Relaxed point defects in CaBaSiO4 (Pnma)

Each is one defect in a periodic cell, named by the atoms that it adds and removes. Nearby atoms may have rearranged, and its site needn't be the most stable one. Unless it was free, the lattice is the bulk crystal's, which may come from another functional.

Ca in place of one O atom (Ba16Ca17O63Si16, charge +2), loosely relaxed in r2SCAN:
112
Lattice="0 -7.3443 -10.1318 0 7.3443 -10.1318 12.1732 -7.3443 0" pbc="T T T"
O 7.807 -4.19 -19.187
Ba 2.647 -1.832 -18.071
Ca 6.031 -3.66 -17.701
Ba 9.451 -5.514 -17.416
O 10.432 -7.84 -16.661
O 0.518 -1.832 -16.552
O 1.235 1.84 -16.551
O 6.768 -5.518 -16.369
O 6.552 -1.804 -16.362
O 4.328 -0.339 -16.347
O 4.217 -3.011 -16.211
Si 5.05 -1.697 -15.671
Ca 0.015 -0.042 -15.166
Ba 8.803 -9.15 -14.874
Ba 8.802 -1.869 -14.919
Si 6.961 -5.513 -14.755
Ba 3.408 1.674 -14.773
O 7.763 -6.83 -14.188
O 7.766 -4.194 -14.202
O 5.482 -5.512 -13.988
O 5.151 -1.633 -14.047
O 11.549 -5.521 -13.923
O 11.437 -9.23 -13.817
O 1.775 -4.229 -13.639
O 1.633 3.107 -13.499
O 1.579 0.475 -13.444
Si 0.918 -5.535 -13.125
Si 0.738 1.822 -12.991
Ba 2.629 -1.882 -12.88
Ca 6.037 -7.406 -12.73
Ca 6.05 -3.617 -12.738
Ca 6.195 0.011 -12.629
Ba 9.422 -5.522 -12.352
Si 11.213 -1.856 -12.251
Si 11.238 -9.219 -12.197
O 10.397 -7.904 -11.674
O 10.379 -3.154 -11.691
O 10.391 -0.533 -11.706
O 10.444 -10.536 -11.614
O 0.719 -5.544 -11.502
O 6.606 -9.172 -11.361
O 6.694 -5.512 -11.36
O 0.513 -1.862 -11.39
O 6.616 -1.853 -11.371
O 0.499 1.847 -11.4
O 0.478 5.509 -11.424
O 6.923 1.841 -11.28
O 4.315 -7.901 -11.157
O 4.331 -3.125 -11.156
O 4.367 -0.492 -11.121
Ba 3.414 -5.506 -10.982
Si 5.143 -9.203 -10.579
Si 5.16 -1.825 -10.578
Ba 3.361 1.848 -10.396
Ca 12.06 0.009 -10.171
Ca 12.085 -7.354 -10.094
Ca 0.019 -3.724 -10.086
Ca 12.072 -3.655 -10.087
Ba 8.763 -9.219 -9.865
Ba 8.759 -1.804 -9.903
Si 6.972 -5.502 -9.764
Si 7.021 1.837 -9.654
O 7.774 -6.82 -9.211
O 7.849 -4.215 -9.245
O 7.812 0.516 -9.067
O 5.313 -9.181 -8.961
O 5.359 -1.863 -8.961
O 5.505 -5.445 -8.922
O 5.529 1.835 -8.924
O 11.39 -9.249 -8.78
O 11.618 -5.504 -8.75
O 11.336 -1.773 -8.773
O 11.767 -12.89 -8.681
O 1.994 -4.364 -8.733
O 1.728 0.546 -8.632
O 1.715 3.175 -8.617
Si 1.129 -5.709 -8.072
Ba 2.638 -1.769 -8.012
Si 0.93 1.854 -8.033
Ca 6.211 -7.401 -7.634
Ca 3.769 -5.152 -7.587
Ca 6.394 -3.564 -7.619
Ca 6.04 -0.007 -7.576
Ba 9.516 -5.539 -7.301
Si 11.238 -9.229 -7.162
Si 11.201 -1.811 -7.152
O 10.46 -10.545 -6.558
O 10.435 -7.906 -6.607
O 10.398 -3.136 -6.597
O 0.556 -1.87 -6.433
O 0.81 1.832 -6.411
O 6.915 -5.496 -6.276
O 4.375 -3.363 -6.263
O 6.566 -1.842 -6.211
O 4.206 -0.688 -6.12
Si 5.051 -1.982 -5.558
Ba 3.388 1.829 -5.411
Ca 0.068 -3.699 -5.09
Ca 0.03 -0.036 -5.093
Ca 0.01 3.668 -5.087
Si 7.133 -5.505 -4.657
O 7.927 -6.829 -4.103
O 7.922 -4.18 -4.094
O 5.136 -2.038 -3.936
O 5.707 -5.509 -3.818
O 11.655 -5.531 -3.791
O 11.443 -9.208 -3.73
O 1.775 0.51 -3.522
Ba 2.622 -1.864 -2.773
Ca 6.164 -3.684 -2.508
Ba 9.521 -5.5 -2.282
O 4.357 -3.186 -1.012

Ca in place of one O atom (Ba16Ca17O63Si16, charge +4), loosely relaxed in r2SCAN:
112
Lattice="0 -7.3443 -10.1318 0 7.3443 -10.1318 12.1732 -7.3443 0" pbc="T T T"
O 7.812 -4.168 -19.177
Ba 2.631 -1.928 -18.103
Ca 6.009 -3.671 -17.712
Ba 9.344 -5.53 -17.349
O 10.433 -7.817 -16.681
O 0.557 -1.747 -16.516
O 4.332 -0.256 -16.483
O 6.739 -5.489 -16.367
O 6.519 -1.79 -16.396
O 4.16 -2.933 -16.256
O 1 1.767 -16.278
Si 5.012 -1.621 -15.736
Ca 12.044 -7.418 -15.031
Ca 12.092 -3.655 -14.993
Ba 8.776 -1.857 -14.985
Ba 8.768 -9.136 -14.927
Si 6.954 -5.488 -14.751
Ba 3.276 1.588 -14.602
O 7.769 -6.802 -14.203
O 7.765 -4.161 -14.222
O 5.065 -1.493 -14.119
O 5.482 -5.48 -13.973
O 11.364 -9.285 -13.841
O 11.463 -5.531 -13.815
O 1.806 -4.244 -13.638
O 1.559 3.071 -13.394
O 1.461 0.431 -13.335
Si 0.978 -5.563 -13.12
Ba 2.621 -1.904 -12.886
Si 0.646 1.794 -12.884
Ca 6.044 -7.408 -12.753
Ca 6.068 -3.576 -12.758
Ca 6.188 0.059 -12.685
Ba 9.37 -5.515 -12.271
Si 11.188 -9.241 -12.227
Si 11.191 -1.819 -12.227
O 10.386 -10.572 -11.654
O 10.378 -7.929 -11.68
O 10.37 -3.118 -11.669
O 10.387 -0.482 -11.67
O 0.825 -5.568 -11.476
O 6.597 -9.175 -11.369
O 6.695 -5.474 -11.385
O 0.468 -1.921 -11.428
O 6.628 -1.796 -11.415
O 0.47 5.54 -11.425
O 0.423 1.825 -11.3
O 6.969 1.881 -11.321
O 4.34 -3.067 -11.168
O 4.372 -0.436 -11.198
O 4.29 -7.917 -11.143
Ba 3.583 -5.471 -10.931
Si 5.126 -9.235 -10.611
Si 5.169 -1.749 -10.628
Ba 3.333 1.844 -10.384
Ca 12.093 -11.109 -10.263
Ca 12.074 -7.417 -10.057
Ca 12.037 -3.658 -10.047
Ba 8.765 -9.246 -9.899
Ba 8.76 -1.751 -9.904
Si 7.027 -5.481 -9.799
Si 7.037 1.873 -9.691
O 7.857 -6.799 -9.284
O 7.896 -4.192 -9.279
O 7.813 0.551 -9.082
O 5.279 -9.231 -8.989
O 5.568 -5.463 -8.971
O 5.361 -1.775 -9.01
O 5.533 1.871 -8.981
O 11.498 -9.431 -8.775
O 11.467 -1.675 -8.767
O 11.607 -5.545 -8.711
O 11.934 -12.881 -8.628
O 1.719 0.482 -8.594
O 1.709 3.131 -8.589
O 2.359 -4.894 -8.392
Ba 2.706 -1.828 -7.97
Si 0.923 1.8 -8.01
Ca 6.305 -7.52 -7.794
Si 1 -5.313 -7.688
Ca 6.422 -3.422 -7.742
Ca 6.011 0.054 -7.612
Ba 9.516 -5.543 -7.277
Si 11.297 -9.341 -7.161
Ca 4.35 -5.378 -7.187
Si 11.254 -1.765 -7.152
O 10.509 -7.983 -6.677
O 10.469 -3.121 -6.661
O 10.49 -10.633 -6.538
O 6.697 -5.479 -6.396
O 0.603 -2.027 -6.397
O 0.816 1.806 -6.387
O 6.588 -1.769 -6.271
O 4.437 -3.323 -6.246
O 4.211 -0.663 -6.145
Si 5.094 -1.931 -5.573
Ba 3.405 1.835 -5.409
Ca 0.071 -0.056 -5.117
Ca 0.039 3.654 -5.1
Si 7.018 -5.483 -4.785
O 7.849 -6.806 -4.283
O 7.853 -4.173 -4.269
O 5.2 -1.958 -3.953
O 5.633 -5.477 -3.884
O 11.702 -5.555 -3.764
O 11.376 -9.137 -3.71
O 1.812 0.482 -3.538
Ba 2.637 -1.88 -2.796
Ca 6.165 -3.665 -2.566
Ba 9.465 -5.513 -2.46
O 4.346 -3.206 -1.07
Ca 12.047 -7.316 -0.104

Ca in place of one O atom (Ba16Ca17O63Si16, charge -2), loosely relaxed in r2SCAN:
112
Lattice="0 -7.3443 -10.1318 0 7.3443 -10.1318 12.1732 -7.3443 0" pbc="T T T"
O 7.526 -4.175 -19.449
Ba 9.204 -5.452 -18.014
Ba 2.649 -1.736 -17.982
Ca 5.975 -3.662 -17.754
O 10.732 -7.723 -16.536
O 0.555 -2.046 -16.486
O 6.753 -5.507 -16.424
Ca 11.501 -5.545 -16.412
O 6.579 -1.858 -16.402
O 4.282 -3.124 -16.21
O 4.39 -0.478 -16.208
Si 5.114 -1.829 -15.635
Ba 8.76 -1.908 -14.988
Ca 0.356 -0.471 -14.87
Si 7.016 -5.508 -14.816
O 7.818 -6.817 -14.224
O 7.823 -4.202 -14.226
O 11.915 -5.509 -14.122
O 5.562 -5.505 -13.993
O 5.275 -1.861 -14.014
O 11.3 -9.368 -13.791
O 1.703 -4.212 -13.671
O 1.879 0.506 -13.378
O 1.881 3.161 -13.403
Si 0.904 -5.517 -13.071
Si 0.999 1.836 -13.031
Ba 2.727 -1.961 -12.805
Ca 6.168 -7.345 -12.673
Ca 6.174 -3.667 -12.673
Ca 6.044 -0.015 -12.748
Ba 9.595 -5.505 -12.529
Si 11.163 -9.265 -12.17
Si 11.178 -1.754 -12.164
O 10.396 -7.893 -11.68
O 10.401 -3.12 -11.671
O 10.357 -10.533 -11.543
O 0.752 -5.518 -11.463
O 10.373 -0.483 -11.544
O 0.498 1.844 -11.492
O 6.644 -9.21 -11.363
O 0.472 -1.886 -11.444
O 6.654 -1.802 -11.36
O 6.531 1.829 -11.422
O 0.484 5.558 -11.429
O 7.027 -5.506 -11.342
O 4.431 -7.864 -11.188
O 4.445 -3.155 -11.183
O 4.354 -0.53 -11.135
Si 5.186 -9.192 -10.579
Ba 3.489 -5.508 -10.622
Si 5.195 -1.823 -10.578
Ba 3.302 1.836 -10.541
Ca 12.153 -11.111 -10.053
Ca 12.119 -7.391 -10.098
Ca 12.118 -3.625 -10.089
Ca 12.16 -14.586 -10.026
Ba 8.731 -9.213 -9.814
Ba 8.738 -1.79 -9.808
Si 6.715 1.834 -9.82
Si 7.117 -5.504 -9.713
O 7.538 0.516 -9.293
O 7.898 -6.819 -9.106
O 7.895 -4.188 -9.105
O 5.332 -9.144 -8.964
O 5.623 -5.506 -9.007
O 5.338 -1.867 -8.962
O 2 -6.786 -8.875
O 1.988 -4.179 -8.931
O 5.319 1.836 -8.938
O 11.622 -5.512 -8.792
O 11.451 -9.275 -8.723
O 11.438 -1.747 -8.719
O 1.723 0.516 -8.65
O 1.722 3.155 -8.646
O 11.926 -12.836 -8.462
Si 0.94 1.835 -8.063
Si 1.422 -5.466 -7.996
Ba 2.663 -1.918 -7.876
Ca 6.091 -7.334 -7.618
Ca 6.087 -3.683 -7.615
Ca 5.973 -0.001 -7.619
Ba 9.497 -5.514 -7.304
Si 11.296 -9.254 -7.108
Si 11.279 -1.78 -7.104
O 10.358 -7.996 -6.607
O 10.335 -3.036 -6.609
O 10.764 -10.662 -6.408
O 0.575 -1.649 -6.355
O 0.748 1.831 -6.439
O 6.937 -5.508 -6.295
O 6.579 -1.812 -6.276
O 4.379 -3.187 -6.071
O 4.283 -0.542 -6.077
Si 5.115 -1.839 -5.505
Ba 3.385 1.841 -5.365
Ba 3.403 -5.523 -5.281
Ca 12.091 -7.261 -5.068
Ca 12.081 -3.773 -5.065
Ca 0.348 -3.227 -4.756
Ba 8.754 -1.774 -4.84
Si 7.082 -5.51 -4.672
O 7.859 -6.84 -4.092
O 7.859 -4.182 -4.088
O 5.605 -5.509 -3.946
O 5.28 -1.811 -3.885
O 11.326 -9.014 -3.654
O 11.592 -5.519 -3.675
O 1.708 0.528 -3.544
Ba 2.724 -1.72 -2.678
Ca 6.044 -3.661 -2.612
Ba 9.427 -5.513 -2.168
O 4.351 -3.144 -1.005

Ca in place of one O atom (Ba16Ca17O63Si16, charge -4), loosely relaxed in r2SCAN:
112
Lattice="0 -7.3443 -10.1318 0 7.3443 -10.1318 12.1732 -7.3443 0" pbc="T T T"
O 7.882 -4.212 -19.272
Ba 2.761 -1.741 -18.008
Ca 6.129 -3.738 -17.702
Ba 9.543 -5.509 -17.462
O 10.38 -7.885 -16.697
O 0.499 -1.816 -16.6
O 0.542 1.842 -16.534
O 6.998 -5.513 -16.347
O 6.653 -2.008 -16.293
O 4.605 -0.39 -16.336
O 4.286 -3.072 -16.23
Si 5.149 -1.789 -15.651
Ba 3.417 -5.511 -15.461
Ca 12.128 -7.345 -15.206
Ca 0.06 -3.661 -15.236
Ca 12.115 -3.669 -15.2
Ba 8.806 -9.142 -14.878
Ba 8.806 -1.874 -14.882
Si 7.095 -5.51 -14.716
Ba 3.253 1.854 -14.727
O 7.842 -6.825 -14.081
O 5.577 -5.51 -14.074
O 7.841 -4.194 -14.085
O 5.201 -1.76 -14.028
O 11.426 -9.217 -13.863
O 11.358 -5.512 -13.87
O 1.781 -4.181 -13.699
O 1.4 0.505 -13.452
O 1.387 3.179 -13.451
Si 1.004 -5.509 -13.111
Si 0.569 1.838 -12.973
Ba 2.649 -1.803 -12.851
Ca 5.98 -7.355 -12.684
Ca 5.978 -3.664 -12.686
Ca 6 0.092 -12.746
Si 11.232 -9.199 -12.25
Si 11.229 -1.814 -12.248
Ba 9.335 -5.507 -12.127
O 10.455 -10.537 -11.695
O 10.398 -7.9 -11.699
O 10.399 -3.115 -11.696
O 10.449 -0.477 -11.691
O 0.812 -5.508 -11.498
O 6.606 -9.232 -11.447
O 0.493 -1.835 -11.434
O 6.601 -1.791 -11.444
O 0.353 1.836 -11.374
O 6.946 1.829 -11.36
O 0.491 5.513 -11.434
O 6.572 -5.509 -11.322
O 4.341 -7.954 -11.102
O 4.331 -3.065 -11.109
O 4.359 -0.463 -11.124
Si 5.192 -9.254 -10.583
Si 5.181 -1.765 -10.588
Ba 3.392 1.836 -10.429
Ba 3.582 -5.51 -10.269
Ca 0.041 -3.699 -10.153
Ca 12.11 -7.379 -10.07
Ca 0.039 -7.316 -10.149
Ca 12.113 -3.635 -10.072
Ba 8.742 -9.253 -9.993
Ba 8.741 -1.768 -9.994
Si 6.854 -5.511 -9.669
Si 7.079 1.831 -9.735
O 7.928 -6.804 -9.356
O 7.923 -4.213 -9.356
O 7.878 0.53 -9.133
O 5.497 -9.341 -8.985
O 5.478 -1.676 -8.989
O 5.609 1.834 -8.97
O 11.629 -12.851 -8.846
O 11.297 -9.218 -8.807
O 11.293 -1.801 -8.805
O 11.672 -5.506 -8.739
O 1.694 -6.817 -8.553
O 1.695 -4.198 -8.558
O 1.742 0.495 -8.611
O 1.743 3.176 -8.615
Si 0.891 -5.506 -7.989
Si 0.991 1.837 -8.029
Ba 2.759 -1.934 -7.875
Ca 6.522 -7.679 -7.757
Ca 6.508 -3.344 -7.764
Ca 6.123 0.06 -7.57
Ba 9.518 -5.508 -7.413
Si 11.184 -9.18 -7.184
Si 11.182 -1.838 -7.182
Ca 4.652 -5.519 -7.149
O 10.378 -10.474 -6.568
O 10.456 -7.831 -6.592
O 10.45 -3.184 -6.587
O 0.499 -1.862 -6.465
O 6.986 -5.509 -6.433
O 0.867 1.838 -6.406
O 4.597 -3.289 -6.196
O 6.653 -1.678 -6.167
O 4.289 -0.606 -6.1
Si 5.15 -1.89 -5.519
Ca 0.063 -0.014 -5.103
Si 7.188 -5.51 -4.804
O 7.962 -6.826 -4.207
O 7.959 -4.192 -4.208
O 5.734 -5.513 -4.101
O 5.208 -1.913 -3.895
O 11.709 -5.509 -3.763
O 11.419 -9.14 -3.729
O 1.784 0.509 -3.565
Ba 2.654 -1.869 -2.705
Ca 5.993 -3.773 -2.612
Ba 9.524 -5.509 -2.35
O 4.365 -3.211 -0.976

Ca in place of one O atom (Ba16Ca17O63Si16, charge +3, atomic moments summing to 0.4 μB), relaxed in r2SCAN:
112
Lattice="0 -7.3443 -10.1318 0 7.3443 -10.1318 12.1732 -7.3443 0" pbc="T T T"
O 7.801 -4.179 -19.158
Ba 2.63 -1.88 -18.096
Ca 6.006 -3.655 -17.697
Ba 9.387 -5.515 -17.36
O 10.449 -7.824 -16.671
O 0.539 -1.808 -16.536
O 1.242 1.755 -16.479
O 6.718 -5.509 -16.362
O 6.524 -1.781 -16.375
O 4.332 -0.245 -16.438
O 4.164 -2.93 -16.228
Si 5.017 -1.618 -15.711
Ca 12.157 -7.406 -15.114
Ca 0.004 3.684 -15.123
Ba 8.786 -1.86 -14.953
Ba 8.789 -9.143 -14.911
Si 6.937 -5.505 -14.751
Ba 3.389 1.699 -14.648
O 7.747 -6.822 -14.199
O 7.755 -4.183 -14.221
O 5.101 -1.52 -14.091
O 5.465 -5.496 -13.968
O 11.515 -5.526 -13.899
O 11.414 -9.245 -13.825
O 1.796 -4.236 -13.623
O 1.584 3.113 -13.454
O 1.541 0.475 -13.407
Si 0.947 -5.549 -13.12
Si 0.696 1.817 -12.955
Ba 2.632 -1.872 -12.899
Ca 6.06 -3.581 -12.758
Ca 6.035 -7.416 -12.739
Ca 6.209 0.04 -12.644
Ba 9.397 -5.525 -12.326
Si 11.229 -9.226 -12.206
Si 11.195 -1.846 -12.238
O 10.394 -7.918 -11.672
O 10.37 -3.146 -11.679
O 10.382 -0.517 -11.683
O 10.447 -10.555 -11.618
O 0.77 -5.568 -11.486
O 6.604 -9.168 -11.355
O 6.676 -5.494 -11.38
O 0.51 -1.878 -11.406
O 6.628 -1.827 -11.39
O 0.458 1.836 -11.368
O 0.467 5.523 -11.422
O 6.951 1.857 -11.274
O 4.339 -3.086 -11.179
O 4.38 -0.459 -11.154
O 4.302 -7.906 -11.143
Ba 3.51 -5.472 -11.024
Si 5.137 -9.214 -10.583
Si 5.169 -1.786 -10.6
Ba 3.352 1.841 -10.384
Ca 0.011 -3.735 -10.162
Ca 12.036 0.014 -10.199
Ca 12.085 -7.378 -10.078
Ca 12.06 -3.662 -10.075
Ba 8.774 -9.237 -9.873
Ba 8.754 -1.786 -9.888
Si 6.984 -5.496 -9.789
Si 7.025 1.85 -9.646
O 7.81 -6.81 -9.263
O 7.849 -4.207 -9.265
O 5.299 -9.191 -8.964
O 5.356 -1.83 -8.983
O 7.807 0.528 -9.046
O 5.519 -5.469 -8.942
O 5.523 1.846 -8.933
O 11.449 -9.324 -8.778
O 11.398 -1.736 -8.772
O 11.62 -5.522 -8.737
O 2.14 -4.564 -8.675
O 11.799 -12.879 -8.649
O 1.73 0.514 -8.607
O 1.719 3.151 -8.604
Si 1.076 -5.593 -7.952
Ba 2.654 -1.82 -7.996
Si 0.931 1.828 -8.021
Ca 6.28 -7.434 -7.696
Ca 6.381 -3.534 -7.669
Ca 6.012 0.001 -7.58
Ca 3.947 -5.342 -7.428
Ba 9.518 -5.532 -7.299
Si 11.262 -9.269 -7.164
Si 11.229 -1.793 -7.152
O 10.456 -7.932 -6.649
O 10.426 -3.125 -6.623
O 10.47 -10.573 -6.549
O 0.568 -1.917 -6.409
O 0.811 1.826 -6.398
O 6.864 -5.488 -6.321
O 4.384 -3.397 -6.266
O 6.555 -1.844 -6.23
O 4.186 -0.718 -6.121
Si 5.048 -2.004 -5.563
Ba 3.393 1.826 -5.419
Ca 0.039 -0.038 -5.104
Ca 0.021 3.662 -5.086
Si 7.117 -5.492 -4.705
O 7.924 -6.816 -4.167
O 7.923 -4.173 -4.152
O 5.138 -2.057 -3.942
O 5.715 -5.491 -3.831
O 11.678 -5.538 -3.774
O 11.403 -9.181 -3.72
O 1.793 0.499 -3.534
Ba 2.626 -1.86 -2.768
Ca 6.186 -3.678 -2.513
Ba 9.505 -5.503 -2.341
O 4.356 -3.194 -1.025

Ca in place of one O atom (Ba16Ca17O63Si16, charge -1, atomic moments summing to 0.3 μB), loosely relaxed in r2SCAN:
112
Lattice="0 -7.3443 -10.1318 0 7.3443 -10.1318 12.1732 -7.3443 0" pbc="T T T"
O 7.484 -4.164 -19.538
Ba 9.232 -5.245 -18.007
Ba 2.622 -1.75 -18.006
Ca 6.032 -3.609 -17.753
O 10.679 -7.736 -16.512
Ca 11.585 -5.633 -16.412
O 6.821 -5.508 -16.424
O 0.544 -2.023 -16.438
O 6.496 -1.8 -16.361
O 4.239 -3.137 -16.229
O 4.269 -0.498 -16.206
Si 5.031 -1.83 -15.63
Ba 8.746 -1.91 -15.117
Si 7.043 -5.508 -14.809
Ca 0.308 -0.463 -14.795
O 7.844 -6.818 -14.221
O 7.855 -4.198 -14.235
O 11.875 -5.521 -14.098
O 5.581 -5.501 -14.005
O 5.176 -1.877 -14.007
O 11.269 -9.401 -13.8
O 1.691 -4.211 -13.691
O 1.873 3.147 -13.433
O 1.862 0.484 -13.343
Si 0.911 -5.531 -13.092
Si 0.988 1.827 -13.028
Ba 2.716 -1.986 -12.762
Ca 6.037 -0.046 -12.769
Ca 6.172 -7.347 -12.677
Ca 6.188 -3.66 -12.687
Ba 9.585 -5.481 -12.487
Si 11.133 -9.267 -12.182
Si 11.203 -1.74 -12.135
O 10.39 -7.877 -11.715
O 10.321 -10.525 -11.556
O 10.416 -3.102 -11.648
O 0.771 -5.537 -11.483
O 0.446 -1.882 -11.466
O 10.404 -0.468 -11.515
O 0.491 1.863 -11.489
O 6.63 -9.21 -11.371
O 6.674 -1.8 -11.362
O 6.492 1.754 -11.412
O 0.511 5.568 -11.394
O 7.024 -5.501 -11.337
O 4.407 -7.872 -11.215
O 4.468 -3.165 -11.188
O 4.349 -0.552 -11.117
Ba 3.511 -5.508 -10.657
Si 5.172 -9.188 -10.591
Si 5.216 -1.836 -10.578
Ba 3.308 1.828 -10.534
Ca 12.132 -11.112 -10.114
Ca 12.101 -7.397 -10.112
Ca 12.103 -3.62 -10.08
Ca 0.004 -7.212 -9.996
Ba 8.717 -9.195 -9.825
Ba 8.755 -1.759 -9.789
Si 6.694 1.81 -9.812
Si 7.112 -5.493 -9.706
O 7.562 0.539 -9.228
O 7.885 -6.811 -9.096
O 7.892 -4.175 -9.101
O 1.996 -4.069 -9.08
O 5.304 -9.129 -8.975
O 5.615 -5.496 -9.01
O 5.357 -1.862 -8.961
O 5.305 1.827 -8.917
O 2.06 -6.71 -8.823
O 11.6 -5.519 -8.803
O 11.511 -9.313 -8.708
O 11.434 -1.717 -8.681
O 1.709 0.516 -8.671
O 1.701 3.157 -8.651
O 11.988 -12.777 -8.46
Si 1.494 -5.315 -8.071
Si 0.92 1.831 -8.08
Ba 2.703 -1.865 -7.935
Ca 6.046 -7.327 -7.615
Ca 6.075 -3.688 -7.611
Ca 5.991 0.017 -7.597
Ba 9.482 -5.545 -7.3
Si 11.384 -9.297 -7.093
Si 11.269 -1.782 -7.067
O 10.473 -8.021 -6.592
O 10.322 -3.048 -6.604
O 0.746 1.821 -6.456
O 10.875 -10.72 -6.391
O 6.916 -5.511 -6.291
O 6.587 -1.818 -6.283
O 0.672 -1.726 -6.316
O 4.347 -3.169 -6.073
O 4.296 -0.529 -6.064
Si 5.12 -1.84 -5.509
Ba 3.392 1.846 -5.369
Ba 3.397 -5.538 -5.268
Ca 12.135 -7.285 -5.077
Ca 12.065 -3.801 -5.074
Ba 8.726 -1.823 -4.795
Si 7.063 -5.529 -4.667
Ca 0.283 -3.284 -4.718
O 7.848 -6.862 -4.114
O 7.847 -4.207 -4.075
O 5.588 -5.527 -3.936
O 5.299 -1.824 -3.89
O 11.595 -5.549 -3.69
O 11.372 -9.026 -3.628
O 1.736 0.522 -3.559
Ba 2.726 -1.733 -2.706
Ca 6.047 -3.691 -2.587
Ba 9.417 -5.532 -2.161
O 4.336 -3.147 -1.005

Si in place of one O atom (Ba16Ca16O63Si17, charge +2), relaxed in r2SCAN:
112
Lattice="0 -7.3443 -10.1318 0 7.3443 -10.1318 12.1732 -7.3443 0" pbc="T T T"
O 7.74 -4.169 -19.185
Ba 2.705 -1.874 -18.004
Ca 5.895 -3.647 -17.787
Si 11.519 -9.02 -17.306
Ba 9.057 -5.29 -17.239
Si 11.987 -5.92 -17.025
O 11.099 -7.406 -16.883
O 6.562 -1.843 -16.493
O 6.601 -5.485 -16.342
O 0.645 -1.847 -16.32
O 4.33 -0.488 -16.191
O 4.285 -3.118 -16.147
Si 5.14 -1.808 -15.64
Ba 3.399 -5.5 -15.458
Ca 11.899 -3.635 -15.046
Ba 8.661 -1.751 -14.994
Ca 12.143 -7.655 -14.658
Si 6.919 -5.489 -14.739
O 7.8 -6.804 -14.283
O 7.826 -4.195 -14.283
O 5.401 -1.8 -14.032
O 5.522 -5.483 -13.864
O 11.634 -5.605 -13.776
O 1.656 3.166 -13.762
O 11.156 -9.439 -13.743
O 1.714 -4.182 -13.695
O 1.784 0.53 -13.592
Si 0.92 -5.489 -13.093
Si 0.953 1.86 -13.073
Ba 2.777 -1.881 -12.957
Ca 6.176 -7.4 -12.662
Ca 6.134 0.025 -12.655
Ca 6.216 -3.591 -12.646
Ba 9.451 -5.527 -12.327
Si 11.134 -1.859 -12.217
Si 11.134 -9.311 -12.111
O 10.38 -7.932 -11.636
O 10.378 -3.174 -11.586
O 10.412 -0.534 -11.563
O 0.496 5.453 -11.602
O 0.756 -5.441 -11.474
O 0.498 -1.879 -11.504
O 0.826 1.885 -11.458
O 10.409 -10.586 -11.393
O 6.655 -9.222 -11.291
O 4.393 -7.915 -11.288
O 6.913 -5.504 -11.327
O 6.668 -1.768 -11.261
O 6.92 1.817 -11.282
O 4.416 -3.1 -11.234
O 4.358 -0.489 -11.189
Ba 3.623 -5.514 -10.854
Si 5.141 -9.205 -10.61
Si 5.154 -1.789 -10.578
Ba 3.388 1.815 -10.431
Ca 0.111 -3.667 -10.063
Ca 0.006 -0.002 -10.145
Ca 0.067 3.688 -10.149
Ba 8.758 -9.178 -9.708
Si 7.046 -5.487 -9.703
Ba 8.791 -1.803 -9.749
Si 7.002 1.832 -9.662
O 2.131 -6.975 -9.17
O 7.861 -6.781 -9.097
O 7.819 -4.156 -9.122
O 5.222 -9.157 -8.986
O 5.546 -5.504 -9.008
O 5.205 -1.815 -8.955
O 7.815 0.554 -9.005
O 5.509 1.817 -8.953
O 11.515 -9.187 -8.762
O 11.644 -5.476 -8.819
O 2.1 -4.294 -8.773
O 11.795 -1.726 -8.754
O 11.978 -12.999 -8.626
O 1.719 0.496 -8.583
O 1.772 3.128 -8.575
Si 1.569 -5.742 -8.318
Si 0.931 1.826 -8.029
Ba 2.636 -1.839 -7.796
Ca 5.994 -3.679 -7.656
Ca 6.028 -7.312 -7.644
Ca 5.951 -0.009 -7.618
Ba 9.481 -5.422 -7.334
Si 11.215 -9.149 -7.163
O 10.27 -10.401 -6.673
O 10.367 -2.699 -6.67
O 10.457 -7.787 -6.649
O 0.721 1.837 -6.411
O 6.863 -5.482 -6.265
O 0.456 -1.925 -6.302
O 6.579 -1.838 -6.34
O 4.323 -3.171 -6.041
O 4.293 -0.551 -6.006
Si 5.149 -1.861 -5.498
Ba 3.46 -5.503 -5.247
Ca 12.107 -3.735 -5.062
Ca 12.139 -7.355 -5.039
Ba 8.624 -1.867 -4.775
Si 7.047 -5.487 -4.649
O 7.854 -6.79 -4.067
O 7.868 -4.182 -4.07
O 5.591 -5.488 -3.855
O 5.42 -1.873 -3.895
O 11.161 -9.161 -3.711
O 11.624 -5.525 -3.722
O 1.732 0.526 -3.484
Ba 2.733 -1.854 -2.893
Ca 6.141 -3.697 -2.495
Ba 9.489 -5.523 -2.224
O 4.35 -3.188 -1.045
Ca 0.149 -0.042 -0.196
